Relaxed surfaces of RhCo4Ga8 (P4/mmm)

Miller indices refer to the conventional cell with roughly a = 5.8 Å, c = 5.5 Å. A slab's termination, or an adsorbate's site, needn't be the most stable one. Unless it was free, the lattice is the bulk crystal's, which may come from another functional.

A (110) slab (12 Co, 24 Ga and 3 Rh atoms), relaxed in r2SCAN with the first 13 atoms held:
39
Lattice="5.4623 0 0 0 8.1863 0 0 0 24.6378" pbc="T T F"
Co 0 2.047 11.328
Co 2.731 2.047 11.328
Ga 1.407 4.093 11.263
Ga 4.055 4.093 11.263
Co 0 6.14 11.328
Co 2.731 6.14 11.328
Ga 1.407 0 11.393
Ga 4.055 0 11.393
Ga 1.407 1.982 13.375
Ga 4.055 1.982 13.375
Rh 0 4.093 13.375
Ga 1.407 6.205 13.375
Ga 4.055 6.205 13.375
Ga 1.384 0 7.009
Ga 4.078 0 7.009
Ga 1.316 4.093 7.041
Ga 4.146 4.093 7.041
Co 2.731 2.099 7.25
Co 2.731 6.088 7.25
Co 0 2.015 7.335
Co 0 6.172 7.335
Rh 0 0 9.323
Ga 1.406 2.111 9.262
Ga 4.056 2.111 9.262
Ga 1.406 6.075 9.262
Ga 4.056 6.075 9.262
Ga 1.404 0 15.352
Ga 4.058 0 15.352
Co 0 2.064 15.425
Co 2.731 2.086 15.386
Co 0 6.122 15.426
Co 2.731 6.101 15.385
Ga 1.386 4.093 15.559
Ga 4.076 4.093 15.559
Rh 0 0.001 17.438
Ga 1.469 1.911 17.512
Ga 3.994 1.911 17.512
Ga 1.469 6.276 17.512
Ga 3.994 6.276 17.512

A (101) slab (12 Co, 24 Ga and 3 Rh atoms, net moment 1.4 μB), relaxed in r2SCAN with the first 13 atoms held:
39
Lattice="5.7886 0 0 0 7.9589 0 0 0 24.3349" pbc="T T F"
Ga 1.401 5.513 11.143
Ga 4.387 5.513 11.143
Co 0 3.518 11.205
Co 2.894 7.498 11.205
Ga 1.401 1.524 11.267
Ga 4.387 1.524 11.267
Co 2.894 1.413 13.191
Ga 1.401 3.341 13.192
Ga 4.387 3.341 13.192
Co 0 5.393 13.191
Rh 2.894 5.393 13.191
Ga 1.401 7.444 13.19
Ga 4.387 7.444 13.19
Ga 1.405 1.908 7.05
Ga 4.383 1.908 7.05
Ga 1.448 5.727 7.138
Ga 4.34 5.727 7.138
Co 0 7.791 7.284
Co 2.894 3.805 7.403
Rh 2.894 1.596 9.195
Ga 1.396 3.677 9.218
Ga 4.393 3.677 9.218
Ga 1.399 7.532 9.19
Ga 4.39 7.532 9.19
Co 0 1.618 9.281
Co 2.894 5.645 9.26
Co 2.894 3.286 15.065
Co 0 7.273 15.117
Ga 1.47 1.286 15.18
Ga 4.318 1.286 15.18
Ga 1.368 5.249 15.287
Ga 4.421 5.249 15.287
Co 0 1.079 17.067
Co 2.894 5.043 17.089
Rh 2.894 1.36 17.242
Ga 1.547 7.155 17.199
Ga 4.242 7.155 17.199
Ga 1.299 3.247 17.274
Ga 4.489 3.247 17.274

A (221) slab (24 Co, 48 Ga and 6 Rh atoms), relaxed in r2SCAN with the first 30 atoms held:
78
Lattice="8.1863 0 0 4.0931 11.6662 0 0 0 25.8996" pbc="T T F"
Ga 8.186 10.853 11.003
Ga 2.111 4.997 11.064
Ga 6.075 4.997 11.064
Ga 4.093 10.807 11.124
Co 2.047 0.403 11.528
Co 6.14 0.403 11.528
Ga 4.093 1.666 11.932
Ga 6.075 7.476 11.993
Ga 10.298 7.476 11.993
Ga 8.186 1.62 12.053
Co 2.047 2.961 12.486
Co 6.14 2.961 12.486
Rh 8.186 8.794 12.486
Ga 4.093 4.302 12.919
Ga 8.186 4.256 13.041
Ga 6.075 10.112 12.98
Ga 10.298 10.112 12.98
Co 2.047 5.518 13.445
Co 6.14 5.518 13.445
Ga 4.093 6.781 13.848
Ga 1.982 0.925 13.909
Ga 6.205 0.925 13.909
Ga 8.186 6.735 13.97
Rh 4.093 2.243 14.403
Co 6.14 8.076 14.403
Co 10.233 8.076 14.403
Ga 4.093 9.417 14.836
Ga 1.982 3.561 14.897
Ga 6.205 3.561 14.897
Ga 8.186 9.371 14.957
Ga 4.093 0.806 7.589
Ga 8.186 0.768 7.594
Co 2.083 2.001 7.863
Co 6.103 2 7.864
Ga 8.186 3.35 7.909
Ga 4.093 3.388 8.044
Ga 5.888 8.665 8.101
Ga 10.486 8.664 8.101
Rh 4.093 10.206 8.673
Co 2.019 4.448 8.77
Co 6.167 4.449 8.77
Ga 4.093 5.794 8.941
Ga 8.186 5.813 8.928
Ga 6.211 11.516 9.027
Ga 10.162 11.516 9.028
Co 6.133 6.938 9.637
Co 10.24 6.938 9.637
Ga 8.186 8.247 9.937
Ga 2.123 2.394 10.116
Ga 6.063 2.395 10.117
Ga 4.093 8.161 10.251
Rh 8.186 3.668 10.6
Co 6.156 9.537 10.58
Co 10.217 9.538 10.579
Co 6.157 10.619 15.36
Co 10.216 10.619 15.359
Ga 6.148 6.032 15.746
Ga 10.225 6.032 15.745
Ga 8.186 0.254 15.801
Ga 4.093 0.197 15.998
Co 2.056 1.529 16.291
Co 6.13 1.529 16.291
Rh 4.093 7.386 16.387
Ga 8.186 2.9 16.65
Ga 6.201 8.698 16.922
Ga 10.171 8.698 16.922
Ga 4.093 2.801 16.959
Co 2.054 4.127 17.242
Co 6.132 4.127 17.242
Ga 5.962 11.144 17.754
Ga 10.411 11.144 17.754
Ga 4.093 5.241 17.887
Ga 8.186 5.306 17.87
Co 6.133 6.536 18.03
Co 10.24 6.536 18.03
Rh 8.186 0.924 18.252
Ga 1.728 2.494 18.853
Ga 6.458 2.494 18.853

A (211) slab (20 Co, 40 Ga and 5 Rh atoms, net moment 0.9 μB), relaxed in r2SCAN with the first 19 atoms held:
65
Lattice="7.9589 0 0 0.4613 9.8305 0 0 0 26.1108" pbc="T T F"
Ga 0.408 0.584 11.85
Ga 4.263 0.582 11.849
Co 4.441 3.013 11.886
Ga 0.515 5.443 11.923
Ga 4.618 5.445 11.924
Co 4.671 7.929 11.886
Ga 2.446 2.138 12.982
Ga 6.435 2.238 13.055
Co 2.566 4.619 13.056
Ga 6.656 7 13.057
Ga 2.686 7.1 13.13
Co 2.797 9.534 13.056
Rh 6.776 9.534 13.056
Co 0.461 1.309 14.226
Ga 0.515 3.793 14.188
Ga 4.618 3.795 14.189
Co 0.692 6.224 14.226
Ga 0.869 8.656 14.263
Ga 4.725 8.654 14.262
Ga 0.455 3.439 7.114
Ga 4.295 4.08 7.244
Co 4.197 1.606 7.404
Co 4.337 6.552 7.377
Ga 4.492 8.977 7.353
Ga 6.264 0.5 8.225
Ga 2.055 0.641 8.193
Ga 2.282 5.566 8.175
Rh 6.341 3.006 8.262
Ga 6.333 5.538 8.349
Co 2.362 3.075 8.385
Co 2.563 8.027 8.521
Ga 0.457 7.225 9.345
Co 0.406 4.754 9.515
Co 0.668 9.645 9.503
Ga 0.41 2.234 9.627
Ga 4.293 2.269 9.635
Ga 4.64 7.261 9.566
Ga 6.679 8.773 10.629
Ga 2.421 3.797 10.677
Ga 6.396 3.875 10.67
Rh 2.563 6.289 10.722
Ga 2.641 8.843 10.734
Co 6.317 1.417 10.753
Co 6.545 6.317 10.754
Ga 2.435 0.4 15.352
Rh 2.551 2.933 15.356
Co 6.594 2.888 15.415
Ga 2.66 5.444 15.398
Ga 6.698 5.368 15.379
Co 6.804 7.822 15.369
Ga 6.487 0.447 15.535
Ga 4.718 7.016 16.436
Co 4.691 4.521 16.489
Co 4.905 9.485 16.516
Ga 4.687 2.06 16.749
Ga 0.809 7.008 16.664
Ga 0.532 1.99 16.781
Co 2.618 1.249 17.546
Co 2.798 6.169 17.626
Ga 6.788 3.793 17.668
Ga 2.938 8.629 17.732
Rh 6.707 6.199 17.763
Ga 2.703 3.723 17.862
Ga 6.551 8.628 17.944
Ga 4.653 5.836 18.998

A (110) slab (24 Co, 48 Ga and 6 Rh atoms, net moment 0.1 μB), relaxed in r2SCAN:
78
Lattice="5.4623 0 0 0 16.3726 0 0 0 26.6194" pbc="T T F"
Ga 1.473 1.914 7.128
Ga 3.989 1.914 7.128
Ga 1.479 14.495 7.104
Ga 3.983 14.495 7.104
Rh 0 0.016 7.199
Ga 1.375 4.206 9.016
Ga 4.087 4.206 9.016
Ga 1.304 8.178 9.004
Ga 4.158 8.178 9.004
Ga 1.378 12.169 8.96
Ga 4.084 12.169 8.96
Co 0 14.269 9.149
Co 0 2.11 9.192
Co 2.731 2.155 9.239
Co 2.731 10.132 9.237
Co 2.731 14.223 9.223
Ga 1.407 0.007 9.278
Ga 4.055 0.007 9.278
Co 2.731 6.236 9.273
Co 0 10.215 9.333
Co 0 6.157 9.374
Rh 0 12.311 11.208
Ga 1.389 14.402 11.223
Ga 4.073 14.402 11.223
Ga 1.395 1.981 11.252
Ga 4.068 1.981 11.252
Rh 0 4.066 11.282
Ga 1.404 6.224 11.288
Ga 4.058 6.224 11.288
Ga 1.4 10.145 11.255
Ga 4.062 10.145 11.255
Ga 1.398 -0.001 13.242
Ga 4.064 -0.001 13.242
Co 0 2.047 13.31
Co 2.731 2.047 13.31
Co 0 6.134 13.332
Co 2.731 6.154 13.342
Ga 1.394 8.189 13.319
Ga 4.068 8.189 13.319
Co 0 10.233 13.31
Co 2.731 10.233 13.31
Ga 1.394 12.277 13.3
Ga 4.068 12.277 13.3
Co 0 14.332 13.288
Co 2.731 14.312 13.277
Ga 1.398 4.095 13.378
Ga 4.064 4.095 13.378
Rh 0 0.027 15.338
Ga 1.404 14.242 15.332
Ga 4.058 14.242 15.332
Ga 1.395 2.112 15.368
Ga 4.068 2.112 15.368
Ga 1.389 6.064 15.397
Ga 4.073 6.064 15.397
Rh 0 8.155 15.412
Ga 1.4 10.32 15.365
Ga 4.062 10.32 15.365
Co 0 14.309 17.245
Ga 1.407 4.087 17.342
Ga 4.055 4.087 17.342
Co 0 10.251 17.287
Co 2.731 14.23 17.347
Co 2.731 1.938 17.381
Co 0 1.983 17.428
Co 2.731 6.242 17.397
Co 2.731 10.334 17.383
Co 0 6.197 17.471
Ga 1.304 12.288 17.616
Ga 4.158 12.288 17.616
Ga 1.375 16.259 17.603
Ga 4.087 16.259 17.603
Ga 1.378 8.297 17.659
Ga 4.084 8.297 17.659
Rh 0 4.077 19.42
Ga 1.473 2.179 19.492
Ga 3.989 2.179 19.492
Ga 1.479 5.971 19.515
Ga 3.983 5.971 19.515
